Relaxed structures: InAs0.75P0.25/In0.5Al0.5As on InP(001)

Each layer is strained to the substrate's lattice, and an alloy is one quasirandom cell.

A superlattice of the two layers (Al12As42In36P6), relaxed in r2SCAN:
96
Lattice="8.3226 0 0 0 8.3226 0 0 0 36.1532" pbc="T T T"
In 4.172 8.3 0.742
In 4.212 4.187 0.828
In 8.27 4.195 0.801
In 8.313 8.289 0.752
As 2.076 4.193 2.333
P 6.245 4.18 2.347
As 2.087 8.29 2.318
As 6.237 8.306 2.33
In 6.244 2.119 3.83
In 2.079 2.077 3.868
In 2.124 6.245 3.949
In 6.207 6.206 3.886
As 4.179 2.084 5.423
As 8.306 2.084 5.426
P 4.189 6.237 5.441
As 8.304 6.239 5.442
In 8.276 0.003 7.002
In 4.204 4.197 6.966
In 8.282 4.159 7.008
In 4.209 8.285 6.959
As 2.092 4.165 8.51
P 6.232 4.166 8.511
As 2.091 8.318 8.509
P 6.232 8.319 8.509
In 6.237 2.079 9.986
In 6.243 6.244 9.995
In 2.084 2.084 10.079
In 2.079 6.238 10.086
As 4.19 2.083 11.605
As 8.293 2.089 11.616
As 4.189 6.24 11.609
As 8.294 6.234 11.618
In 4.17 0.003 13.172
In 4.209 4.158 13.179
In 8.272 4.166 13.215
In 8.315 8.319 13.185
As 2.101 4.161 14.717
P 6.218 4.169 14.726
As 2.088 0 14.753
As 6.235 8.316 14.76
In 6.218 2.137 16.25
In 2.104 2.097 16.316
In 2.147 6.226 16.315
In 6.18 6.187 16.278
As 8.295 2.181 17.831
As 8.314 6.142 17.787
As 4.192 2.083 17.911
P 4.175 6.237 17.874
Al 4.178 4.221 19.192
Al 8.304 4.183 19.235
Al 4.188 8.261 19.196
In 8.289 8.306 19.264
As 2.092 4.172 20.517
As 6.227 4.264 20.6
As 2.206 8.317 20.628
As 6.107 8.223 20.728
In 2.135 2.12 22.144
In 6.193 2.12 22.143
Al 6.203 6.205 22.13
In 2.121 6.207 22.159
As 8.208 6.239 23.538
As 0.002 2.078 23.647
As 4.282 6.125 23.664
As 4.164 2.186 23.789
Al 4.195 4.194 25.18
In 8.283 4.194 25.172
In 4.198 8.282 25.179
In 8.28 8.284 25.171
As 2.185 4.275 26.584
As 6.129 4.163 26.702
As 2.076 8.215 26.7
As 6.241 0.001 26.818
In 2.118 2.118 28.099
Al 6.208 2.114 28.107
Al 2.114 6.208 28.091
Al 6.21 6.211 28.099
As 0 6.122 29.388
As 8.215 2.193 29.504
As 4.163 6.239 29.512
As 4.275 2.081 29.626
Al 4.194 4.193 30.928
Al 8.287 4.196 30.912
Al 4.193 8.289 30.931
In 8.288 8.283 30.893
As 2.075 4.166 32.202
As 2.171 0 32.305
As 6.245 4.28 32.331
As 6.147 8.21 32.417
In 2.092 2.117 33.833
In 6.234 2.105 33.831
In 2.097 6.21 33.84
Al 6.23 6.222 33.858
As 4.262 6.21 35.322
As 8.226 6.227 35.29
As 0 2.096 35.395
As 4.164 2.111 35.409
